Relaxed surfaces of MnAg2C2O6 (R-3)

Miller indices refer to the conventional cell with roughly a = 5.1 Å, c = 16.6 Å. A slab's termination, or an adsorbate's site, needn't be the most stable one. Unless it was free, the lattice is the bulk crystal's, which may come from another functional.

A (0001) slab with CO added as an adsorbate (8 Ag, 9 C, 4 Mn and 25 O atoms), relaxed in r2SCAN with the first 32 atoms held:
46
Lattice="5.0509 0 0 -0.004 8.7464 0 0 0 24.8036" pbc="T T F"
Ag 2.531 4.369 6.521
Ag 0.003 8.743 6.521
O 2.845 0.209 6.952
C 2.532 1.454 6.974
O 1.298 1.806 6.956
O 3.455 2.347 6.956
O 0.317 4.582 6.952
C 0.005 5.827 6.974
O 3.822 6.179 6.956
O 0.927 6.72 6.956
Mn 0.007 2.915 8.258
Mn 2.531 7.288 8.258
C 0.011 0.003 9.571
O 4.672 1.232 9.588
O 1.665 3.425 9.581
O 3.793 4.1 9.58
C 2.535 4.377 9.571
O 2.145 5.605 9.588
O 4.189 7.799 9.581
O 1.265 8.474 9.58
Ag 2.537 1.459 10.63
Ag 0.01 5.833 10.63
Ag 0.029 2.92 11.674
Ag 2.553 7.293 11.674
C 0.032 0.003 12.733
O 3.825 0.279 12.723
O 0.902 0.954 12.723
O 2.945 3.147 12.716
C 2.556 4.376 12.733
O 1.297 4.652 12.723
O 3.425 5.327 12.723
O 0.418 7.52 12.716
Mn 2.572 1.449 14.035
Mn 0.015 5.85 14.051
O 3.773 7.133 15.229
O 4.267 1.893 15.283
C 0.082 2.842 15.308
O 4.767 4.076 15.289
O 1.668 6.376 15.337
C 2.507 7.353 15.271
O 2.055 8.553 15.293
O 1.33 2.553 15.402
Ag 2.59 4.385 15.732
Ag 0.013 8.743 16.389
C 4.974 8.647 18.383
O 4.925 8.586 19.513

A (0001) slab (8 Ag, 8 C, 4 Mn and 24 O atoms), relaxed in r2SCAN with the first 32 atoms held:
44
Lattice="5.0509 0 0 -0.004 8.7464 0 0 0 24.8036" pbc="T T F"
Ag 2.531 4.369 6.521
Ag 0.003 8.743 6.521
O 2.845 0.209 6.952
C 2.532 1.454 6.974
O 1.298 1.806 6.956
O 3.455 2.347 6.956
O 0.317 4.582 6.952
C 0.005 5.827 6.974
O 3.822 6.179 6.956
O 0.927 6.72 6.956
Mn 0.007 2.915 8.258
Mn 2.531 7.288 8.258
C 0.011 0.003 9.571
O 4.672 1.232 9.588
O 1.665 3.425 9.581
O 3.793 4.1 9.58
C 2.535 4.377 9.571
O 2.145 5.605 9.588
O 4.189 7.799 9.581
O 1.265 8.474 9.58
Ag 2.537 1.459 10.63
Ag 0.01 5.833 10.63
Ag 0.029 2.92 11.674
Ag 2.553 7.293 11.674
C 0.032 0.003 12.733
O 3.825 0.279 12.723
O 0.902 0.954 12.723
O 2.945 3.147 12.716
C 2.556 4.376 12.733
O 1.297 4.652 12.723
O 3.425 5.327 12.723
O 0.418 7.52 12.716
Mn 2.559 1.462 14.045
Mn 0.032 5.838 14.045
O 4.162 2.03 15.347
O 1.267 2.572 15.344
C 0.033 2.923 15.326
O 4.771 4.168 15.346
O 1.636 6.404 15.343
O 3.792 6.948 15.348
C 2.557 7.298 15.328
O 2.244 8.543 15.351
Ag 0.035 0.009 15.787
Ag 2.559 4.382 15.785

A (0001) slab (8 Ag, 8 C, 4 Mn and 24 O atoms), relaxed in HSE06+D4 with the first 32 atoms held:
44
Lattice="5.0509 0 0 -0.004 8.7464 0 0 0 24.8036" pbc="T T F"
Ag 2.531 4.369 6.521
Ag 0.003 8.743 6.521
O 2.845 0.209 6.952
C 2.532 1.454 6.974
O 1.298 1.806 6.956
O 3.455 2.347 6.956
O 0.317 4.582 6.952
C 0.005 5.827 6.974
O 3.822 6.179 6.956
O 0.927 6.72 6.956
Mn 0.007 2.915 8.258
Mn 2.531 7.288 8.258
C 0.011 0.003 9.571
O 4.672 1.232 9.588
O 1.665 3.425 9.581
O 3.793 4.1 9.58
C 2.535 4.377 9.571
O 2.145 5.605 9.588
O 4.189 7.799 9.581
O 1.265 8.474 9.58
Ag 2.537 1.459 10.63
Ag 0.01 5.833 10.63
Ag 0.029 2.92 11.674
Ag 2.553 7.293 11.674
C 0.032 0.003 12.733
O 3.825 0.279 12.723
O 0.902 0.954 12.723
O 2.945 3.147 12.716
C 2.556 4.376 12.733
O 1.297 4.652 12.723
O 3.425 5.327 12.723
O 0.418 7.52 12.716
Mn 2.559 1.463 14.046
Mn 0.032 5.836 14.046
O 4.188 2.014 15.334
O 1.268 2.601 15.333
C 0.033 2.923 15.314
O 4.745 4.153 15.337
O 1.66 6.387 15.334
O 3.792 6.975 15.333
C 2.557 7.296 15.314
O 2.218 8.526 15.337
Ag 0.035 0.007 15.875
Ag 2.558 4.381 15.875

A (0001) slab with CO added as an adsorbate (8 Ag, 9 C, 4 Mn and 25 O atoms), relaxed in HSE06+D4 with the first 32 atoms held:
46
Lattice="5.0509 0 0 -0.004 8.7464 0 0 0 24.8036" pbc="T T F"
Ag 2.531 4.369 6.521
Ag 0.003 8.743 6.521
O 2.845 0.209 6.952
C 2.532 1.454 6.974
O 1.298 1.806 6.956
O 3.455 2.347 6.956
O 0.317 4.582 6.952
C 0.005 5.827 6.974
O 3.822 6.179 6.956
O 0.927 6.72 6.956
Mn 0.007 2.915 8.258
Mn 2.531 7.288 8.258
C 0.011 0.003 9.571
O 4.672 1.232 9.588
O 1.665 3.425 9.581
O 3.793 4.1 9.58
C 2.535 4.377 9.571
O 2.145 5.605 9.588
O 4.189 7.799 9.581
O 1.265 8.474 9.58
Ag 2.537 1.459 10.63
Ag 0.01 5.833 10.63
Ag 0.029 2.92 11.674
Ag 2.553 7.293 11.674
C 0.032 0.003 12.733
O 3.825 0.279 12.723
O 0.902 0.954 12.723
O 2.945 3.147 12.716
C 2.556 4.376 12.733
O 1.297 4.652 12.723
O 3.425 5.327 12.723
O 0.418 7.52 12.716
Mn 2.569 1.449 14.033
Mn 0.019 5.849 14.044
O 3.768 7.119 15.222
O 4.272 1.911 15.269
C 0.073 2.861 15.293
O 4.747 4.084 15.292
O 1.676 6.373 15.331
C 2.512 7.342 15.262
O 2.068 8.538 15.284
O 1.318 2.584 15.372
Ag 2.583 4.388 15.812
Ag 0.019 0.002 16.33
C 4.946 8.624 18.352
O 4.881 8.55 19.473
